Relaxed structures: Mg2CuInS4

In Mg2CuInS4, every In atom was replaced by Al or Sc. Each began in the structure of Mg2CuInS4, and the atoms and the lattice relaxed within its symmetry.

Mg2CuInS4 (I-42m), relaxed in r2SCAN (VASP):
{"group": "I-42m", "cell": {"a": 5.605, "c": 11.146}, "sites": [["Cu", "2a", 0, 0, 0], ["In", "2b", 0, 0, 0.5], ["Mg", "4d", 0, 0.5, 0.25], ["S", "8i", 0.2385, 0.2385, 0.8775]]}

Mg2CuInS4 (I-42m), relaxed in PBEsol (GPAW):
{"group": "I-42m", "cell": {"a": 5.583, "c": 11.112}, "sites": [["Cu", "2a", 0, 0, 0], ["In", "2b", 0, 0, 0.5], ["Mg", "4d", 0, 0.5, 0.25], ["S", "8i", 0.237, 0.237, 0.8787]]}

Mg2CuInS4 (I-42m), relaxed in r2SCAN-L (VASP):
{"group": "I-42m", "cell": {"a": 5.603, "c": 11.128}, "sites": [["Cu", "2a", 0, 0, 0], ["In", "2b", 0, 0, 0.5], ["Mg", "4d", 0, 0.5, 0.25], ["S", "8i", 0.2387, 0.2387, 0.8764]]}

Mg2CuInS4 (I-42m), relaxed in PBE0 (VASP):
{"group": "I-42m", "cell": {"a": 5.622, "c": 11.192}, "sites": [["Cu", "2a", 0, 0, 0], ["In", "2b", 0, 0, 0.5], ["Mg", "4d", 0, 0.5, 0.25], ["S", "8i", 0.2418, 0.2418, 0.8769]]}

Mg2CuInS4 (I-42m), relaxed in optB88-vdW (SIESTA):
{"group": "I-42m", "cell": {"a": 5.686, "c": 11.245}, "sites": [["Cu", "2a", 0, 0, 0], ["In", "2b", 0, 0, 0.5], ["Mg", "4d", 0, 0.5, 0.25], ["S", "8i", 0.2366, 0.2366, 0.8769]]}

Mg2CuAlS4 (I-42m), relaxed in PBEsol (GPAW):
{"group": "I-42m", "cell": {"a": 5.45, "c": 10.925}, "sites": [["Al", "2b", 0, 0, 0.5], ["Cu", "2a", 0, 0, 0], ["Mg", "4d", 0, 0.5, 0.25], ["S", "8i", 0.246, 0.246, 0.3855]]}

Mg2CuAlS4 (I-42m), relaxed in r2SCAN-L (VASP):
{"group": "I-42m", "cell": {"a": 5.464, "c": 10.851}, "sites": [["Al", "2b", 0, 0, 0.5], ["Cu", "2a", 0, 0, 0], ["Mg", "4d", 0, 0.5, 0.25], ["S", "8i", 0.2424, 0.2424, 0.384]]}

Mg2CuAlS4 (I-42m), relaxed in PBE0 (VASP):
{"group": "I-42m", "cell": {"a": 5.504, "c": 10.893}, "sites": [["Al", "2b", 0, 0, 0.5], ["Cu", "2a", 0, 0, 0], ["Mg", "4d", 0, 0.5, 0.25], ["S", "8i", 0.241, 0.241, 0.3839]]}

Mg2CuScS4 (I-42m), relaxed in PBEsol (GPAW):
{"group": "I-42m", "cell": {"a": 5.519, "c": 11.28}, "sites": [["Cu", "2a", 0, 0, 0], ["Mg", "4d", 0, 0.5, 0.25], ["S", "8i", 0.2404, 0.2404, 0.8797], ["Sc", "2b", 0, 0, 0.5]]}

Mg2CuScS4 (I-42m), relaxed in r2SCAN-L (VASP):
{"group": "I-42m", "cell": {"a": 5.534, "c": 11.302}, "sites": [["Cu", "2a", 0, 0, 0], ["Mg", "4d", 0, 0.5, 0.25], ["S", "8i", 0.242, 0.242, 0.8774], ["Sc", "2b", 0, 0, 0.5]]}

Mg2CuScS4 (I-42m), relaxed in PBE0 (VASP):
{"group": "I-42m", "cell": {"a": 5.561, "c": 11.367}, "sites": [["Cu", "2a", 0, 0, 0], ["Mg", "4d", 0, 0.5, 0.25], ["S", "8i", 0.2439, 0.2439, 0.8774], ["Sc", "2b", 0, 0, 0.5]]}

Mg2CuScS4 (I-42m), relaxed in HSE06 (VASP):
{"group": "I-42m", "cell": {"a": 5.565, "c": 11.374}, "sites": [["Cu", "2a", 0, 0, 0], ["Mg", "4d", 0, 0.5, 0.25], ["S", "8i", 0.2439, 0.2439, 0.8774], ["Sc", "2b", 0, 0, 0.5]]}

Mg2CuScS4 (I-42m), relaxed in optB88-vdW (SIESTA):
{"group": "I-42m", "cell": {"a": 5.595, "c": 11.414}, "sites": [["Cu", "2a", 0, 0, 0], ["Mg", "4d", 0, 0.5, 0.25], ["S", "8i", 0.2433, 0.2433, 0.879], ["Sc", "2b", 0, 0, 0.5]]}
